Relaxed structures: BaPd2PSb

In BaPd2PSb, one P atom in 6 was replaced by S, As or Se. All runs used one cell of 30 atoms, in which the atoms and the lattice relaxed.

BaPd2PSb (Fmmm), relaxed in r2SCAN:
{"group": "Fmmm", "cell": {"a": 6.477, "b": 6.48, "c": 21.192}, "sites": [["Ba", "8i", 0, 0, 0.1334], ["P", "8f", 0.25, 0.25, 0.25], ["Pd", "8e", 0.25, 0.25, 0], ["Pd", "8i", 0, 0, 0.2932], ["Sb", "8i", 0, 0, 0.4289]]}

BaPd2PSb (Fmmm), relaxed in PBEsol:
{"group": "Fmmm", "cell": {"a": 6.378, "b": 6.38, "c": 20.934}, "sites": [["Ba", "8i", 0, 0, 0.1336], ["P", "8f", 0.25, 0.25, 0.25], ["Pd", "8e", 0.25, 0.25, 0], ["Pd", "8i", 0, 0, 0.2952], ["Sb", "8i", 0, 0, 0.4275]]}

S substituting for P in BaPd2PSb (Fmmm), 1 in 6, relaxed in r2SCAN:
{"group": "F222", "cell": {"a": 6.508, "b": 19.511, "c": 21.069}, "sites": [["Ba", "8h", 0.25, 0.25, 0.6186], ["Ba", "16k", 0.2465, 0.0828, 0.3841], ["P", "4a", 0, 0, 0], ["P", "8f", 0, 0.168, 0.5], ["P", "8f", 0, 0.1691, 0], ["Pd", "8g", 0, 0, 0.2503], ["Pd", "8h", 0.25, 0.25, 0.0434], ["Pd", "16k", 0.0053, 0.1648, 0.25], ["Pd", "16k", 0.2403, 0.087, 0.9571], ["S", "4b", 0, 0, 0.5], ["Sb", "8h", 0.25, 0.25, 0.1786], ["Sb", "16k", 0.2474, 0.0835, 0.8213]]}

S substituting for P in BaPd2PSb (Fmmm), 1 in 6, relaxed in PBEsol:
{"group": "F222", "cell": {"a": 6.403, "b": 19.193, "c": 20.85}, "sites": [["Ba", "8h", 0.25, 0.25, 0.6181], ["Ba", "16k", 0.2468, 0.0827, 0.3847], ["P", "4a", 0, 0, 0], ["P", "8f", 0, 0.1678, 0.5], ["P", "8f", 0, 0.1689, 0], ["Pd", "8g", 0, 0, 0.2504], ["Pd", "8h", 0.25, 0.25, 0.0454], ["Pd", "16k", 0.0138, 0.1616, 0.2501], ["Pd", "16k", 0.2425, 0.086, 0.9551], ["S", "4b", 0, 0, 0.5], ["Sb", "8h", 0.25, 0.25, 0.1775], ["Sb", "16k", 0.2474, 0.0837, 0.8226]]}

As substituting for P in BaPd2PSb (Fmmm), 1 in 6, relaxed in r2SCAN:
{"group": "F222", "cell": {"a": 6.5, "b": 19.489, "c": 21.184}, "sites": [["As", "4b", 0, 0, 0.5], ["Ba", "8h", 0.25, 0.25, 0.618], ["Ba", "16k", 0.2496, 0.0837, 0.3831], ["P", "4a", 0, 0, 0], ["P", "8f", 0, 0.1663, 0.5], ["P", "8f", 0, 0.1692, 0], ["Pd", "8g", 0, 0, 0.2502], ["Pd", "8h", 0.25, 0.25, 0.0426], ["Pd", "16k", 0.0027, 0.1657, 0.2501], ["Pd", "16k", 0.2404, 0.0869, 0.9551], ["Sb", "8h", 0.25, 0.25, 0.1789], ["Sb", "16k", 0.249, 0.0833, 0.821]]}

As substituting for P in BaPd2PSb (Fmmm), 1 in 6, relaxed in PBEsol:
{"group": "F222", "cell": {"a": 6.401, "b": 19.195, "c": 20.95}, "sites": [["As", "4a", 0, 0, 0], ["Ba", "8h", 0.25, 0.25, 0.1176], ["Ba", "16k", 0.2493, 0.0837, 0.8832], ["P", "4b", 0, 0, 0.5], ["P", "8f", 0, 0.1661, 0], ["P", "8f", 0, 0.1693, 0.5], ["Pd", "8g", 0, 0, 0.2497], ["Pd", "8h", 0.25, 0.25, 0.5448], ["Pd", "16k", 0.0021, 0.1659, 0.7502], ["Pd", "16k", 0.2401, 0.0866, 0.4533], ["Sb", "8h", 0.25, 0.25, 0.6776], ["Sb", "16k", 0.2488, 0.0834, 0.3222]]}

Se substituting for P in BaPd2PSb (Fmmm), 1 in 6, relaxed in r2SCAN:
{"group": "F222", "cell": {"a": 6.526, "b": 19.591, "c": 21.082}, "sites": [["Ba", "8h", 0.25, 0.25, 0.6191], ["Ba", "16k", 0.248, 0.0836, 0.3829], ["P", "4a", 0, 0, 0], ["P", "8f", 0, 0.1678, 0.5], ["P", "8f", 0, 0.1711, 0], ["Pd", "8g", 0, 0, 0.2504], ["Pd", "8h", 0.25, 0.25, 0.0434], ["Pd", "16k", 0.0027, 0.1656, 0.2501], ["Pd", "16k", 0.2339, 0.0889, 0.9563], ["Sb", "8h", 0.25, 0.25, 0.1787], ["Sb", "16k", 0.2474, 0.0834, 0.8211], ["Se", "4b", 0, 0, 0.5]]}

Se substituting for P in BaPd2PSb (Fmmm), 1 in 6, relaxed in PBEsol:
{"group": "F222", "cell": {"a": 6.423, "b": 19.27, "c": 20.864}, "sites": [["Ba", "8h", 0.25, 0.25, 0.6187], ["Ba", "16k", 0.2481, 0.0835, 0.3835], ["P", "4a", 0, 0, 0], ["P", "8f", 0, 0.1676, 0.5], ["P", "8f", 0, 0.1709, 0], ["Pd", "8g", 0, 0, 0.2505], ["Pd", "8h", 0.25, 0.25, 0.0454], ["Pd", "16k", 0.0118, 0.1624, 0.2502], ["Pd", "16k", 0.2356, 0.0881, 0.9543], ["Sb", "8h", 0.25, 0.25, 0.1776], ["Sb", "16k", 0.2473, 0.0836, 0.8224], ["Se", "4b", 0, 0, 0.5]]}
